Relaxed point defects in GeInSe (R-3m)

Each is one defect in a periodic cell, named by the atoms that it adds and removes. Nearby atoms may have rearranged, and its site needn't be the most stable one. Unless it was free, the lattice is the bulk crystal's, which may come from another functional.

In in place of one Se atom (Ge16In17Se15, charge +1), relaxed in r2SCAN+rVV10:
48
Lattice="2.008 -10.4337 0 -10.0398 -3.4779 0 0 -4.6372 -11.7154" pbc="T T T"
Ge -5.998 -17.463 -11.379
Ge -8.022 -13.946 -11.286
Ge -4.063 -13.935 -11.33
Ge 0.003 -13.921 -11.288
Ge -6.037 -10.444 -11.333
Ge -2.059 -10.417 -11.255
Ge -4.022 -6.954 -11.324
Ge 0.041 -6.916 -11.29
In -7.999 -7.526 -8.766
In -8.029 -14.052 -8.673
In -4.121 -14.062 -8.685
In -5.923 -10.57 -8.69
In -3.932 -6.973 -8.702
In 0.408 -6.677 -8.658
In -0.164 -13.856 -8.607
In -2.026 -10.328 -8.631
Se -6.127 -15.498 -7.531
Se -1.766 -7.896 -7.51
Se -7.898 -11.745 -7.409
Se -3.957 -11.723 -7.41
Se -0.072 -11.526 -7.366
Se -5.83 -8.262 -7.417
Se -4.119 -4.701 -7.376
In -0.178 -4.192 -6.489
Se -8.066 -13.826 -4.37
Se -4.022 -13.849 -4.403
Se -6.037 -10.41 -4.359
Se -8.191 -6.996 -4.38
Se -4.063 -6.905 -4.35
Se -2.018 -10.341 -4.306
Se -0.052 -6.83 -4.269
Se -2.003 -3.411 -4.18
In -8.05 -4.583 -3.181
In -4.022 -11.555 -3.073
In -8.031 -11.532 -3.052
In -6.054 -8.116 -3.097
In 0.002 -11.445 -3.013
In -2.081 -8.047 -3.013
In -4.11 -4.614 -3.05
In -0.037 -4.607 -2.836
Ge -8.024 -4.68 -0.549
Ge -8.026 -11.611 -0.412
Ge -4.023 -11.598 -0.447
Ge -6.064 -8.11 -0.442
Ge -2.045 -8.095 -0.362
Ge -4.044 -4.627 -0.425
Ge -2.001 -1.162 -0.383
Ge -0.017 -4.635 -0.25

In in place of one Se atom (Ge16In17Se15, charge +3), relaxed in r2SCAN+rVV10:
48
Lattice="2.008 -10.4337 0 -10.0398 -3.4779 0 0 -4.6372 -11.7154" pbc="T T T"
Ge -6.029 -17.408 -11.495
Ge 0 -13.924 -11.508
Ge -0.004 -6.859 -11.359
Ge -4.02 -13.93 -11.292
Ge -6.008 -10.449 -11.31
Ge -4.041 -6.972 -11.326
Ge -7.989 -13.927 -11.246
Ge -2.051 -10.45 -11.202
In -0.281 -13.861 -8.903
In -7.801 -6.925 -8.898
In -6.044 -10.513 -8.674
In -3.996 -7.027 -8.683
In -0.004 -7.02 -8.714
In -8.021 -14.01 -8.627
In -4.026 -13.969 -8.639
In -2.068 -10.516 -8.569
Se -6.032 -15.244 -7.368
Se 0.016 -11.745 -7.388
Se -8.081 -11.635 -7.401
Se -6.069 -8.177 -7.413
Se -1.977 -8.129 -7.374
Se -3.973 -4.718 -7.377
Se -4.078 -11.685 -7.329
In 0.047 -4.487 -6.26
Se -3.976 -13.88 -4.357
Se -8.027 -13.818 -4.385
Se -5.995 -10.381 -4.399
Se -1.985 -10.354 -4.37
Se -4.064 -6.909 -4.386
Se -1.91 -3.489 -4.261
Se -8.133 -6.981 -4.208
Se -0.031 -6.795 -4.209
In -7.976 -11.506 -3.115
In -3.984 -11.548 -3.121
In 0.025 -11.498 -3.123
In -2.098 -8.064 -3.068
In -8.038 -4.534 -3.125
In -5.981 -8.138 -3.047
In -4.04 -4.652 -3.047
In -0.026 -4.588 -2.728
Ge -4.001 -11.57 -0.475
Ge -8.037 -11.549 -0.486
Ge -7.995 -4.671 -0.486
Ge -2.055 -1.192 -0.482
Ge -6.023 -8.116 -0.403
Ge -2.064 -8.079 -0.428
Ge -4.011 -4.642 -0.405
Ge -0.012 -4.634 -0.14

In in place of one Se atom (Ge16In17Se15, charge -1), relaxed in r2SCAN+rVV10:
48
Lattice="2.008 -10.4337 0 -10.0398 -3.4779 0 0 -4.6372 -11.7154" pbc="T T T"
Ge -6.044 -17.391 -11.376
Ge -8.039 -13.947 -11.296
Ge -4.074 -13.909 -11.32
Ge -6.064 -10.423 -11.331
Ge -2.064 -10.421 -11.287
Ge -4.034 -6.925 -11.335
Ge 0.016 -6.919 -11.279
Ge -0.032 -13.861 -11.193
In -8.379 -7.393 -8.782
In -8.002 -14.033 -8.669
In -4.065 -14.012 -8.686
In -5.957 -10.477 -8.694
In -1.99 -10.346 -8.663
In -4.005 -6.911 -8.709
In 0.409 -6.718 -8.658
In 0.325 -13.871 -8.54
Se -1.841 -7.904 -7.561
Se -6.058 -15.389 -7.525
Se -6.007 -8.139 -7.521
Se -3.977 -4.586 -7.513
Se -7.867 -11.747 -7.405
Se -3.972 -11.644 -7.445
Se -0.049 -11.477 -7.373
In -0.217 -4.841 -6.386
Se -8.034 -13.877 -4.359
Se -4.008 -13.877 -4.396
Se -6.026 -10.417 -4.35
Se -8.129 -7.006 -4.366
Se -4.065 -6.927 -4.352
Se -1.992 -10.378 -4.329
Se -0.055 -6.924 -4.217
Se -2.009 -3.411 -4.164
In -4.002 -11.57 -3.085
In -6.057 -8.115 -3.077
In -8.02 -4.626 -3.139
In -8.014 -11.583 -3.046
In 0.013 -11.461 -2.976
In -2.091 -8.094 -2.999
In -4.077 -4.633 -3.046
In -0.012 -4.622 -2.876
Ge -4.045 -11.575 -0.46
Ge -8.057 -4.63 -0.516
Ge -8.082 -11.611 -0.44
Ge -6.078 -8.101 -0.437
Ge -2.042 -8.115 -0.367
Ge -4.06 -4.613 -0.424
Ge -2.013 -1.094 -0.354
Ge -0.025 -4.626 -0.288

In in place of one Se atom (Ge16In17Se15, charge -3), relaxed in r2SCAN+rVV10:
48
Lattice="2.008 -10.4337 0 -10.0398 -3.4779 0 0 -4.6372 -11.7154" pbc="T T T"
Ge -4.025 -13.911 -11.353
Ge -2.027 -10.469 -11.356
Ge -8.047 -13.959 -11.304
Ge -6.054 -10.425 -11.3
Ge -4.003 -6.928 -11.327
Ge -6.029 -17.348 -11.232
Ge -0.008 -13.893 -11.195
Ge -0.005 -6.985 -11.237
In -8.042 -14.002 -8.665
In -4.063 -13.98 -8.736
In -6.054 -10.465 -8.668
In -2.024 -10.49 -8.738
In -4 -6.977 -8.694
In -8.34 -7.175 -8.552
In -0.019 -6.651 -8.576
In 0.303 -14.114 -8.542
Se -8.032 -11.684 -7.494
Se -4.026 -11.659 -7.479
Se -0.065 -11.599 -7.459
Se -2.028 -8.212 -7.515
Se -5.972 -8.149 -7.479
Se -4.063 -4.642 -7.516
Se -6.005 -15.091 -7.438
In 0.003 -4.709 -6.556
Se -1.967 -10.396 -4.396
Se 0.006 -6.867 -4.443
Se -8.004 -13.893 -4.325
Se -4.009 -13.848 -4.335
Se -6.027 -10.398 -4.298
Se -8.025 -6.887 -4.279
Se -4.035 -6.917 -4.321
Se -2.007 -3.426 -4.229
In -8.078 -11.57 -3.055
In -3.967 -11.522 -3.065
In -1.953 -8.077 -3.098
In 0.006 -11.5 -3.006
In -6.02 -8.079 -3.026
In -7.997 -4.559 -2.986
In -4.046 -4.609 -3.03
In 0.027 -4.635 -2.996
Ge -1.988 -8.152 -0.453
Ge -8.053 -11.628 -0.433
Ge -4.029 -11.593 -0.448
Ge -6.061 -8.11 -0.407
Ge -8.077 -4.597 -0.375
Ge -4.043 -4.625 -0.411
Ge -0.011 -4.645 -0.396
Ge -1.984 -1.118 -0.391

In in place of one Se atom (Ge16In17Se15, charge +2, atomic moments summing to 0.6 μB), relaxed in r2SCAN+rVV10:
48
Lattice="2.008 -10.4337 0 -10.0398 -3.4779 0 0 -4.6372 -11.7154" pbc="T T T"
Ge -6.062 -17.39 -11.481
Ge -0.018 -13.922 -11.398
Ge -0.025 -6.87 -11.417
Ge -4.025 -13.931 -11.276
Ge -6.017 -10.444 -11.323
Ge -4.047 -6.97 -11.336
Ge -8.001 -13.933 -11.241
Ge -2.056 -10.455 -11.211
In -7.995 -6.913 -8.867
In 0.143 -14.086 -8.757
In -0.097 -6.919 -8.783
In -6.074 -10.481 -8.687
In -4.057 -6.994 -8.688
In -8.063 -13.964 -8.61
In -3.995 -13.972 -8.636
In -2.039 -10.54 -8.58
Se -8.154 -11.554 -7.452
Se -6.056 -15.191 -7.372
Se 0.014 -11.763 -7.412
Se -4.101 -11.657 -7.363
Se -6.145 -8.137 -7.449
Se -2.011 -8.112 -7.42
Se -3.944 -4.69 -7.421
In 0.182 -4.623 -6.221
Se -3.953 -13.873 -4.373
Se -8.018 -13.822 -4.382
Se -5.992 -10.38 -4.388
Se -1.992 -10.361 -4.384
Se -4.048 -6.929 -4.371
Se -1.892 -3.501 -4.286
Se -8.082 -6.954 -4.166
Se -0.036 -6.829 -4.206
In -3.982 -11.552 -3.112
In -7.976 -11.513 -3.105
In 0.016 -11.513 -3.141
In -4.012 -4.652 -3.064
In -8.008 -4.512 -3.117
In -5.965 -8.136 -3.023
In -2.083 -8.086 -3.036
In -0.011 -4.595 -2.753
Ge -8.081 -11.559 -0.484
Ge -4.022 -11.572 -0.459
Ge -8.007 -4.65 -0.488
Ge -2.075 -1.158 -0.501
Ge -6.028 -8.125 -0.39
Ge -2.049 -8.102 -0.395
Ge -4.014 -4.642 -0.418
Ge -0.019 -4.643 -0.167

In in place of one Se atom (Ge16In17Se15, charge -2, atomic moments summing to 0.6 μB), relaxed in r2SCAN+rVV10:
48
Lattice="2.008 -10.4337 0 -10.0398 -3.4779 0 0 -4.6372 -11.7154" pbc="T T T"
Ge -6.025 -17.355 -11.293
Ge -8.045 -13.945 -11.295
Ge -4.041 -13.902 -11.331
Ge -6.06 -10.421 -11.314
Ge -2.047 -10.439 -11.32
Ge -4.022 -6.924 -11.335
Ge -0.003 -6.932 -11.291
Ge -0.027 -13.879 -11.179
In -8.041 -14.025 -8.665
In -4.079 -14.015 -8.707
In -6.01 -10.483 -8.68
In -2.019 -10.441 -8.696
In -8.306 -7.328 -8.661
In -3.998 -6.957 -8.706
In 0.183 -6.677 -8.651
In 0.281 -14.052 -8.516
Se -6.05 -15.254 -7.483
Se -7.973 -11.708 -7.46
Se -4.011 -11.672 -7.456
Se -5.958 -8.166 -7.476
Se -1.93 -8.077 -7.546
Se -4.051 -4.641 -7.493
Se -0.065 -11.576 -7.424
In -0.021 -4.75 -6.487
Se -4.006 -13.851 -4.368
Se -1.986 -10.375 -4.379
Se -8.016 -13.874 -4.342
Se -6.037 -10.398 -4.316
Se -8.064 -6.925 -4.304
Se -4.051 -6.918 -4.336
Se -0.015 -6.888 -4.327
Se -2.011 -3.417 -4.209
In -3.985 -11.534 -3.083
In -2.018 -8.077 -3.053
In -8.001 -4.573 -3.057
In -8.047 -11.575 -3.033
In 0.002 -11.477 -3.013
In -6.035 -8.087 -3.041
In -4.062 -4.616 -3.042
In 0.005 -4.614 -2.943
Ge -4.032 -11.57 -0.46
Ge -8.071 -11.617 -0.415
Ge -6.066 -8.105 -0.415
Ge -2.01 -8.126 -0.413
Ge -8.061 -4.595 -0.444
Ge -4.053 -4.616 -0.42
Ge -2.014 -1.095 -0.391
Ge -0.019 -4.628 -0.344

Ge in place of one In atom (Ge17In15Se16, charge -1), relaxed in r2SCAN+rVV10:
48
Lattice="2.008 -10.4337 0 -10.0398 -3.4779 0 0 -4.6372 -11.7154" pbc="T T T"
Ge -8.112 -13.864 -11.394
Ge -6.042 -17.378 -11.302
Ge -4.027 -13.897 -11.309
Ge -0.004 -13.908 -11.302
Ge -6.031 -10.435 -11.303
Ge -1.969 -10.416 -11.309
Ge -4.017 -6.957 -11.311
Ge 0.004 -6.993 -11.298
In -8.072 -13.925 -8.768
In -4.026 -13.934 -8.685
In -0.002 -13.944 -8.669
In -6.029 -10.488 -8.678
In -2.022 -10.478 -8.684
In -8.054 -6.989 -8.675
In -4.022 -6.998 -8.686
In -0.001 -6.987 -8.67
Se -6.063 -15.078 -7.47
Se -8.03 -11.652 -7.412
Se -4.029 -11.638 -7.387
Se 0.012 -11.62 -7.419
Se -6.036 -8.161 -7.423
Se -2.022 -8.157 -7.413
Se -4.029 -4.676 -7.416
Se -0.007 -4.667 -7.376
Se -0.037 -7.146 -4.45
Se -7.845 -6.761 -4.418
Se -8 -13.918 -4.292
Se -3.988 -13.863 -4.262
Se -6.036 -10.386 -4.277
Se -2.003 -10.431 -4.266
Se -3.966 -6.922 -4.293
Se -1.996 -3.449 -4.306
Ge 0.138 -4.679 -3.383
In -8.068 -11.582 -3.067
In -6.015 -8.037 -3.056
In -4.013 -11.558 -3.021
In 0.031 -11.594 -3.018
In -1.978 -8.099 -3.022
In -8.001 -4.603 -3.003
In -3.973 -4.61 -3.017
Ge -0.069 -4.588 -0.651
Ge -8.052 -11.57 -0.43
Ge -4.031 -11.579 -0.4
Ge -6.049 -8.108 -0.427
Ge -2.018 -8.096 -0.399
Ge -8.053 -4.627 -0.384
Ge -4.015 -4.647 -0.391
Ge -1.998 -1.155 -0.39

Ge in place of one Se atom (Ge17In16Se15, charge +2), relaxed in r2SCAN+rVV10:
48
Lattice="2.008 -10.4337 0 -10.0398 -3.4779 0 0 -4.6372 -11.7154" pbc="T T T"
Ge -6.069 -17.346 -11.438
Ge -6.02 -10.416 -11.363
Ge -4.043 -6.941 -11.359
Ge -0.014 -6.845 -11.424
Ge -4.018 -13.906 -11.325
Ge 0.014 -13.902 -11.295
Ge -7.984 -13.925 -11.244
Ge -2.049 -10.444 -11.22
In -8.362 -6.984 -8.792
In -0.087 -7.012 -8.814
In -3.954 -13.957 -8.679
In -6.068 -10.427 -8.722
In -4.093 -6.949 -8.71
In 0.439 -14.059 -8.643
In -8.018 -13.923 -8.608
In -2.028 -10.53 -8.589
Se -8.13 -11.514 -7.451
Se -6.235 -8.074 -7.547
Se -3.84 -4.634 -7.495
Se -6.009 -15.164 -7.422
Se 0.042 -11.69 -7.411
Se -4.104 -11.635 -7.404
Se -2.037 -8.089 -7.437
Ge 0.027 -4.568 -5.891
Se -3.938 -13.885 -4.409
Se -8.008 -13.797 -4.432
Se -5.979 -10.402 -4.416
Se -1.974 -10.366 -4.407
Se -4.041 -6.955 -4.373
Se -8.125 -6.948 -4.269
Se -1.86 -3.488 -4.293
Se -0.027 -6.781 -4.233
In -3.963 -11.566 -3.125
In -7.966 -11.509 -3.114
In 0.05 -11.45 -3.131
In -5.989 -8.162 -3.065
In -4.026 -4.679 -3.077
In -8.015 -4.49 -3.14
In -2.053 -8.099 -3.036
In 0.02 -4.584 -2.706
Ge -8.092 -11.552 -0.487
Ge -4.033 -11.563 -0.472
Ge -8.008 -4.599 -0.501
Ge -2.065 -1.116 -0.483
Ge -6.037 -8.099 -0.422
Ge -1.996 -8.103 -0.378
Ge -4 -4.616 -0.426
Ge -0.003 -4.623 -0.133

Ge in place of one Se atom (Ge17In16Se15, charge +4), loosely relaxed in r2SCAN+rVV10:
48
Lattice="2.008 -10.4337 0 -10.0398 -3.4779 0 0 -4.6372 -11.7154" pbc="T T T"
Ge -6.055 -17.405 -11.525
Ge 0.023 -13.931 -11.522
Ge -0.009 -6.886 -11.391
Ge -4.045 -13.954 -11.32
Ge -7.998 -13.937 -11.275
Ge -5.984 -10.443 -11.316
Ge -4.043 -6.97 -11.317
Ge -2.021 -10.474 -11.195
In -0.216 -13.91 -8.898
In -7.888 -6.975 -8.914
In -0.046 -7.164 -8.761
In -8.046 -14.003 -8.653
In -6.059 -10.518 -8.668
In -4.027 -7.034 -8.672
In -4.012 -13.974 -8.647
In -2.099 -10.536 -8.552
Se 0.045 -11.778 -7.368
Se -8.096 -11.649 -7.406
Se -6.124 -8.174 -7.43
Se -2.016 -8.158 -7.355
Se -3.974 -4.716 -7.395
Se -6.121 -15.288 -7.323
Se -4.106 -11.713 -7.318
Ge -9.836 -6.865 -6.134
Se -3.954 -13.884 -4.361
Se -8.01 -13.799 -4.354
Se -5.978 -10.375 -4.422
Se -1.973 -10.355 -4.366
Se -4.015 -6.901 -4.383
Se -0.039 -6.806 -4.298
Se -1.837 -3.397 -4.314
Se -8.124 -6.911 -4.181
In -8.006 -11.448 -3.16
In -3.972 -11.548 -3.134
In 0.033 -11.461 -3.098
In -5.9 -8.16 -3.058
In -2.025 -8.061 -3.07
In -4.024 -4.65 -3.053
In -8.017 -4.469 -3.075
In -0.037 -4.647 -2.802
Ge -4.009 -11.597 -0.486
Ge -8.042 -11.545 -0.531
Ge -7.989 -4.676 -0.45
Ge -2.058 -1.195 -0.469
Ge -6.04 -8.107 -0.405
Ge -2.057 -8.106 -0.403
Ge -3.971 -4.638 -0.383
Ge -0.011 -4.655 -0.197

Ge in place of one Se atom (Ge17In16Se15, charge -2), relaxed in r2SCAN+rVV10:
48
Lattice="2.008 -10.4337 0 -10.0398 -3.4779 0 0 -4.6372 -11.7154" pbc="T T T"
Ge -4.011 -13.888 -11.362
Ge -2.006 -10.431 -11.354
Ge -8.041 -13.921 -11.322
Ge -6.039 -10.41 -11.31
Ge -4 -6.921 -11.316
Ge -6.03 -17.351 -11.21
Ge -0.003 -13.889 -11.189
Ge 0.002 -6.966 -11.223
In -8.041 -13.964 -8.691
In -4.031 -13.949 -8.744
In -6.035 -10.456 -8.68
In -2.004 -10.471 -8.735
In -4.01 -6.979 -8.689
In -0.005 -6.76 -8.561
In 0.221 -14.071 -8.524
In -8.269 -7.115 -8.531
Se -6.003 -15.073 -7.467
Se -8.008 -11.666 -7.464
Se -4.007 -11.636 -7.472
Se -0.034 -11.594 -7.452
Se -2.025 -8.193 -7.479
Se -5.988 -8.146 -7.46
Se -4.065 -4.652 -7.478
Ge -0.001 -4.723 -6.948
Se 0.018 -6.861 -4.395
Se -8.024 -13.858 -4.316
Se -4.021 -13.838 -4.317
Se -6.028 -10.378 -4.3
Se -1.994 -10.381 -4.333
Se -8.016 -6.856 -4.311
Se -4.007 -6.893 -4.312
Se -2.021 -3.391 -4.285
In -1.954 -8.052 -3.076
In 0.015 -4.572 -3.058
In -8.06 -11.541 -3.037
In -4.003 -11.525 -3.036
In 0.007 -11.506 -3.004
In -6.02 -8.049 -3.048
In -8.023 -4.553 -2.997
In -4.026 -4.575 -3.04
Ge -8.05 -11.606 -0.404
Ge -4.033 -11.584 -0.414
Ge -6.045 -8.089 -0.426
Ge -1.973 -8.116 -0.438
Ge -8.069 -4.589 -0.372
Ge -4.028 -4.608 -0.417
Ge 0 -4.608 -0.43
Ge -1.981 -1.114 -0.38

Ge in place of one Se atom (Ge17In16Se15, charge +3, atomic moments summing to 0.6 μB), relaxed in r2SCAN+rVV10:
48
Lattice="2.008 -10.4337 0 -10.0398 -3.4779 0 0 -4.6372 -11.7154" pbc="T T T"
Ge -6.025 -17.447 -11.387
Ge -8.005 -13.958 -11.418
Ge 0.005 -13.963 -11.384
Ge 0.003 -6.958 -11.408
Ge -4.022 -13.965 -11.313
Ge -6.005 -10.496 -11.279
Ge -2.017 -10.473 -11.302
Ge -4.046 -7.016 -11.277
In -8.014 -13.885 -8.808
In -0.065 -7.04 -8.764
In 0.376 -14.22 -8.722
In -3.837 -13.907 -8.682
In -2.107 -10.433 -8.655
In -8.322 -7.164 -8.748
In -6.067 -10.496 -8.644
In -4.132 -7.013 -8.643
Se 0.06 -11.751 -7.589
Se -6.057 -15.194 -7.537
Se -8.128 -11.634 -7.414
Se -6.215 -8.156 -7.435
Se -2.032 -8.11 -7.389
Se -3.848 -4.686 -7.447
Se -4.045 -11.65 -7.348
Ge -8.057 -15.988 -5.897
Se -3.985 -13.903 -4.374
Se -5.982 -10.424 -4.383
Se -3.972 -6.932 -4.367
Se -2.007 -10.408 -4.33
Se -8.022 -6.982 -4.308
Se -0.021 -6.916 -4.321
Se -2.001 -3.483 -4.31
Se -8.021 -13.957 -4.249
In -4.007 -11.605 -3.066
In -8.007 -11.435 -3.099
In -5.918 -8.131 -3.082
In -0.093 -11.607 -3.014
In -2.003 -8.105 -3.039
In -7.911 -4.66 -3.037
In -4.068 -4.677 -3.033
In -0.002 -4.625 -3.001
Ge -8.03 -11.657 -0.467
Ge -4.016 -11.632 -0.412
Ge -6.006 -8.137 -0.447
Ge -2.027 -8.147 -0.385
Ge -7.99 -4.691 -0.423
Ge -4.034 -4.671 -0.4
Ge -0.013 -4.676 -0.374
Ge -2.059 -1.216 -0.398

Ge in place of one Se atom (Ge17In16Se15, charge +1, atomic moments summing to 0.6 μB), loosely relaxed in r2SCAN+rVV10:
48
Lattice="2.008 -10.4337 0 -10.0398 -3.4779 0 0 -4.6372 -11.7154" pbc="T T T"
Ge -6.049 -17.385 -11.382
Ge -8.036 -13.909 -11.301
Ge -4.031 -13.879 -11.325
Ge -0.028 -13.878 -11.335
Ge -6.013 -10.42 -11.281
Ge -2.03 -10.425 -11.284
Ge -4.015 -6.941 -11.281
Ge -0.002 -6.93 -11.199
In -8.008 -14.001 -8.677
In -4.01 -13.902 -8.684
In -0.068 -13.838 -8.65
In -2.06 -10.459 -8.662
In -7.973 -6.998 -8.703
In -6.007 -10.463 -8.64
In -3.96 -6.948 -8.64
In 0.04 -7.112 -8.473
Ge -0.027 -4.67 -7.68
Se -5.977 -15.126 -7.446
Se -7.941 -11.725 -7.357
Se -4.021 -11.634 -7.361
Se -0.03 -11.553 -7.383
Se -5.971 -8.134 -7.425
Se -4.059 -4.63 -7.392
Se -2.053 -8.208 -7.331
Se -8.032 -13.863 -4.297
Se -4.025 -13.86 -4.273
Se -6 -10.368 -4.309
Se -1.979 -10.39 -4.256
Se -8.061 -6.902 -4.323
Se -4.032 -6.871 -4.339
Se 0.004 -6.845 -4.338
Se -1.981 -3.404 -4.304
In -8.029 -11.526 -3.087
In -6.02 -8.044 -3.056
In -2.016 -8.031 -3.09
In -4.014 -11.538 -3.038
In 0.037 -11.546 -2.985
In -8.049 -4.592 -3.023
In -3.998 -4.571 -3.043
In 0 -4.564 -2.99
Ge -8.061 -11.565 -0.452
Ge -2.038 -8.071 -0.452
Ge -4.012 -11.566 -0.383
Ge -6.046 -8.083 -0.412
Ge -8.044 -4.646 -0.372
Ge -4.023 -4.609 -0.404
Ge -0.02 -4.612 -0.347
Ge -2 -1.137 -0.345

Ge in place of one Se atom (Ge17In16Se15, charge -1, atomic moments summing to 0.5 μB), relaxed in r2SCAN+rVV10:
48
Lattice="2.008 -10.4337 0 -10.0398 -3.4779 0 0 -4.6372 -11.7154" pbc="T T T"
Ge -8.031 -13.912 -11.308
Ge -4.013 -13.886 -11.331
Ge -0.016 -13.878 -11.251
Ge -6.029 -10.411 -11.3
Ge -2.012 -10.421 -11.331
Ge -4.004 -6.925 -11.306
Ge -6.011 -17.354 -11.235
Ge -0.001 -6.939 -11.238
In -8.033 -13.985 -8.679
In -4.04 -13.94 -8.716
In -6.04 -10.459 -8.666
In -2.033 -10.484 -8.714
In -4.001 -6.974 -8.677
In 0.069 -13.99 -8.581
In -8.099 -7.021 -8.563
In -0.01 -6.967 -8.556
Se -5.999 -15.065 -7.413
Se -7.991 -11.7 -7.42
Se -4.02 -11.637 -7.435
Se -0.044 -11.58 -7.43
Se -5.959 -8.154 -7.419
Se -2.049 -8.216 -7.422
Se -4.092 -4.66 -7.435
Ge 0.003 -4.706 -7.33
Se -8.028 -13.844 -4.3
Se -4.023 -13.847 -4.295
Se -6.021 -10.364 -4.311
Se -1.99 -10.373 -4.319
Se -8.037 -6.872 -4.306
Se -4.012 -6.883 -4.332
Se 0.016 -6.875 -4.339
Se -1.994 -3.409 -4.313
In -6.016 -8.041 -3.052
In -1.992 -8.047 -3.067
In -8.028 -11.525 -3.031
In -4.002 -11.521 -3.037
In 0.012 -11.527 -3.023
In -8.035 -4.562 -3
In -4.008 -4.574 -3.048
In 0.01 -4.575 -3.028
Ge -8.035 -11.593 -0.401
Ge -4.021 -11.57 -0.413
Ge -6.036 -8.087 -0.422
Ge -2.007 -8.094 -0.442
Ge -8.051 -4.593 -0.367
Ge -4.025 -4.604 -0.419
Ge 0.001 -4.606 -0.401
Ge -1.993 -1.119 -0.389

Se in place of one In atom (Ge16In15Se17, charge +1), loosely relaxed in r2SCAN+rVV10:
48
Lattice="2.008 -10.4337 0 -10.0398 -3.4779 0 0 -4.6372 -11.7154" pbc="T T T"
Ge -8.022 -13.914 -11.396
Ge -2.021 -10.442 -11.379
Ge 0.003 -6.926 -11.364
Ge -6.012 -17.364 -11.271
Ge -4.006 -13.928 -11.267
Ge -0.003 -13.895 -11.295
Ge -6.032 -10.436 -11.27
Ge -4.029 -6.946 -11.286
In -0.003 -13.952 -8.671
In -8.068 -13.924 -8.742
In -1.974 -10.458 -8.726
In -8.032 -6.978 -8.652
In -4.029 -6.988 -8.651
In 0.004 -7.016 -8.716
In -3.999 -13.957 -8.646
In -6.035 -10.458 -8.642
Se -6.064 -15.071 -7.445
Se -8.047 -11.645 -7.417
Se -3.981 -11.609 -7.449
Se 0.011 -11.625 -7.434
Se -1.996 -8.161 -7.436
Se -6.034 -8.141 -7.374
Se -3.999 -4.675 -7.372
Se 0.001 -4.704 -7.433
Se -8.015 -13.911 -4.334
Se -3.988 -13.878 -4.346
Se -2.008 -10.453 -4.349
Se -6.027 -10.4 -4.322
Se -0.043 -7.098 -4.324
Se -4.006 -6.919 -4.337
Se -7.971 -6.839 -4.188
Se -2 -3.441 -4.198
Se 0.028 -4.588 -3.203
In -8.01 -11.602 -3.052
In -4.009 -11.576 -3.051
In 0.009 -11.477 -2.996
In -2.052 -8.159 -3.038
In -5.94 -8.124 -3.003
In -4.081 -4.656 -2.992
In -8.003 -4.49 -2.986
Ge -0.014 -4.609 -0.488
Ge -8.03 -11.612 -0.427
Ge -4.023 -11.583 -0.416
Ge -5.991 -8.104 -0.39
Ge -2.029 -8.135 -0.42
Ge -8.014 -4.595 -0.383
Ge -4.05 -4.619 -0.385
Ge -2.036 -1.133 -0.39

Se in place of one In atom (Ge16In15Se17, charge +3), loosely relaxed in r2SCAN+rVV10:
48
Lattice="2.008 -10.4337 0 -10.0398 -3.4779 0 0 -4.6372 -11.7154" pbc="T T T"
Ge -8.001 -13.94 -11.409
Ge -0.014 -6.909 -11.387
Ge -6 -17.379 -11.341
Ge -3.987 -13.937 -11.314
Ge -0.004 -13.925 -11.321
Ge -2.045 -10.458 -11.335
Ge -6.003 -10.43 -11.318
Ge -4.012 -6.957 -11.293
In -3.982 -13.957 -8.672
In -0.007 -13.969 -8.698
In -8.062 -13.942 -8.714
In -6.008 -10.459 -8.68
In -2.005 -10.464 -8.672
In -8.019 -7.006 -8.71
In -0.019 -7.007 -8.723
In -4.014 -6.991 -8.649
Se -6.04 -15.103 -7.502
Se -8.043 -11.63 -7.489
Se 0.006 -11.647 -7.453
Se 0.012 -4.695 -7.476
Se -4.01 -11.634 -7.432
Se -1.989 -8.156 -7.415
Se -6.035 -8.149 -7.422
Se -3.998 -4.671 -7.391
Se -8.031 -13.865 -4.358
Se -4.002 -13.889 -4.356
Se -1.985 -10.379 -4.385
Se -4.042 -6.916 -4.351
Se -6.016 -10.402 -4.329
Se -0.031 -6.895 -4.292
Se -1.952 -3.463 -4.323
Se -8.119 -6.947 -4.156
Se -0.021 -4.595 -3.152
In -7.987 -11.578 -3.05
In -3.975 -11.56 -3.083
In 0.003 -11.488 -3.054
In -5.947 -8.141 -3.007
In -2.079 -8.112 -3.039
In -4.052 -4.636 -3.038
In -8.033 -4.477 -3.01
Ge -8.039 -11.633 -0.425
Ge -3.994 -11.599 -0.427
Ge -5.983 -8.109 -0.375
Ge -2.007 -8.13 -0.418
Ge -8.006 -4.628 -0.393
Ge -4.023 -4.612 -0.415
Ge -2.053 -1.149 -0.442
Ge -0.014 -4.633 -0.289

Se in place of one In atom (Ge16In15Se17, charge -1), relaxed in r2SCAN+rVV10:
48
Lattice="2.008 -10.4337 0 -10.0398 -3.4779 0 0 -4.6372 -11.7154" pbc="T T T"
Ge 0.034 -13.933 -11.356
Ge -1.941 -10.417 -11.382
Ge -5.992 -17.365 -11.333
Ge -7.915 -13.987 -11.28
Ge -3.911 -13.908 -11.327
Ge -5.956 -10.426 -11.322
Ge -3.977 -6.981 -11.336
Ge 0.028 -6.876 -11.121
In -1.993 -10.425 -8.752
In -7.991 -13.956 -8.673
In -3.974 -13.947 -8.706
In 0.012 -13.941 -8.717
In -5.992 -10.467 -8.694
In -8.045 -6.968 -8.71
In -4.025 -7.023 -8.716
In -0.006 -6.922 -8.511
Se 0 -11.601 -7.474
Se -3.997 -4.71 -7.457
Se -5.973 -15.102 -7.407
Se -7.98 -11.641 -7.412
Se -3.966 -11.621 -7.448
Se -2.043 -8.169 -7.388
Se -6.049 -8.146 -7.424
Se 0.01 -4.572 -7.342
Se -2.38 -3.333 -4.692
Se -0.018 -7.019 -4.5
Se -8.056 -13.971 -4.3
Se -4.14 -13.95 -4.275
Se -6.042 -10.451 -4.299
Se -2.044 -10.423 -4.263
Se -4.125 -6.961 -4.308
Se -8.222 -7.1 -3.962
In -8.176 -11.568 -3.16
In -1.941 -8.038 -3.172
In -3.986 -4.582 -3.158
In -0.005 -11.767 -3.113
In -4.02 -11.617 -3.062
In -5.985 -8.208 -2.955
In -8.115 -4.627 -2.954
Se -0.097 -4.056 -2.565
Ge -8.014 -11.62 -0.51
Ge -1.943 -8.093 -0.517
Ge -3.966 -4.636 -0.509
Ge -1.97 -1.19 -0.451
Ge -3.975 -11.59 -0.435
Ge -5.949 -8.126 -0.361
Ge -8.014 -4.635 -0.345
Ge 0.156 -4.548 -0.195
